Relaxed structures: GaAs0.75Sb0.25/Ge on GaAs(110)

Each layer is strained to the substrate's lattice, and an alloy is one quasirandom cell.

A superlattice of the two layers (As24Ga32Ge64Sb8), relaxed in r2SCAN:
128
Lattice="7.9917 0 0 0 11.302 0 0 0 32.5021" pbc="T T T"
Ga 0.001 5.619 1.009
Ga 3.994 5.628 1.026
As 1.999 9.836 1.045
Ga 0.004 11.253 1.017
Ga 3.991 11.253 0.985
As 1.999 4.191 1.085
As 5.991 4.185 1.053
As 5.991 9.829 1.085
As 3.975 1.292 3.015
Ga 5.995 2.638 2.954
As 0.02 7.01 3.022
As 0.018 1.289 3.061
Ga 1.993 2.722 3.063
As 3.975 7.006 3.061
Ga 1.992 8.43 3.059
Ga 6 8.389 3.095
Ga 0.089 5.624 4.997
Ga 3.898 5.589 5.031
Ga 3.999 11.205 5.009
As 1.975 4.124 5.081
Sb 6.008 4.124 5.067
As 1.982 9.847 5.082
As 6.011 9.843 5.087
Ga -0.001 11.279 5.127
As 0.022 1.312 7.221
Sb 3.991 1.307 7.199
Ga 1.918 2.838 7.192
Sb 0.015 6.999 7.194
Sb 3.98 6.997 7.202
Ga 1.999 8.603 7.196
Ga 5.992 8.576 7.182
Ga 6.093 2.777 7.282
As 1.983 4.131 9.29
As 6.011 4.134 9.305
Ga 3.991 5.519 9.345
As 1.983 9.831 9.292
As 6.01 9.827 9.289
Ga 0.013 11.245 9.278
Ga 0.006 5.545 9.359
Ga 3.986 11.173 9.355
Ga 5.998 2.65 11.23
As 0.015 1.305 11.301
As 3.98 1.308 11.301
Ga 1.991 2.721 11.293
As 0.015 7.006 11.3
As 3.98 6.999 11.3
Ga 1.986 8.415 11.284
Ga 6.005 8.392 11.296
As 1.978 4.119 13.309
Sb 6.004 4.118 13.35
Ga 0.088 5.611 13.272
Ga 3.898 5.586 13.284
As 1.985 9.828 13.308
As 6.008 9.826 13.3
Ga 3.997 11.19 13.275
Ga 0 11.253 13.347
As 0.023 1.34 15.429
Sb 3.984 1.351 15.446
Sb 0.02 7.058 15.438
Sb 3.974 7.054 15.428
Ga 5.992 8.643 15.443
Ga 1.907 2.899 15.458
Ga 2 8.686 15.478
Ga 6.098 2.815 15.593
Ge 1.975 4.242 17.502
Ge 1.984 9.955 17.534
Ge 6.009 9.951 17.494
Ge 0.007 0.071 17.557
Ge 6.017 4.241 17.552
Ge 3.994 5.613 17.611
Ge 0.002 5.657 17.651
Ge 3.992 11.3 17.673
Ge 7.989 1.504 19.545
Ge 1.997 2.898 19.546
Ge 3.999 7.134 19.533
Ge 1.991 8.541 19.531
Ge 6.002 8.552 19.512
Ge 3.999 1.501 19.586
Ge 5.995 2.906 19.586
Ge 7.989 7.141 19.578
Ge 0.001 0.054 21.525
Ge 2.001 4.315 21.545
Ge 3.996 5.734 21.546
Ge 2.002 9.947 21.539
Ge 5.99 9.948 21.533
Ge 3.995 0.064 21.559
Ge 5.991 4.317 21.573
Ge 0 5.721 21.566
Ge 0 1.477 23.528
Ge 1.998 2.895 23.544
Ge 3.994 7.137 23.549
Ge 5.994 8.547 23.547
Ge 3.995 1.478 23.553
Ge 5.993 2.891 23.557
Ge 0.001 7.135 23.556
Ge 1.997 8.548 23.551
Ge 0 0.071 25.536
Ge 3.994 0.067 25.546
Ge 3.996 5.717 25.542
Ge 7.991 5.718 25.547
Ge 1.996 4.303 25.552
Ge 5.994 4.303 25.555
Ge 1.996 9.959 25.551
Ge 5.994 9.959 25.551
Ge 0 1.476 27.54
Ge 3.994 1.477 27.54
Ge 0 7.132 27.54
Ge 3.994 7.132 27.539
Ge 1.997 2.891 27.558
Ge 5.993 2.888 27.552
Ge 1.996 8.546 27.554
Ge 5.994 8.545 27.557
Ge 0 0.077 29.548
Ge 3.994 0.077 29.54
Ge 5.993 4.314 29.54
Ge 3.996 5.726 29.538
Ge 7.99 5.725 29.535
Ge 1.997 4.312 29.559
Ge 1.997 9.963 29.557
Ge 5.993 9.966 29.561
Ge 1.998 2.842 31.528
Ge 5.992 2.851 31.501
Ge 1.996 8.475 31.511
Ge 5.993 8.489 31.526
Ge 4 1.435 31.565
Ge 7.987 1.435 31.583
Ge 3.999 7.074 31.572
Ge 7.987 7.074 31.565
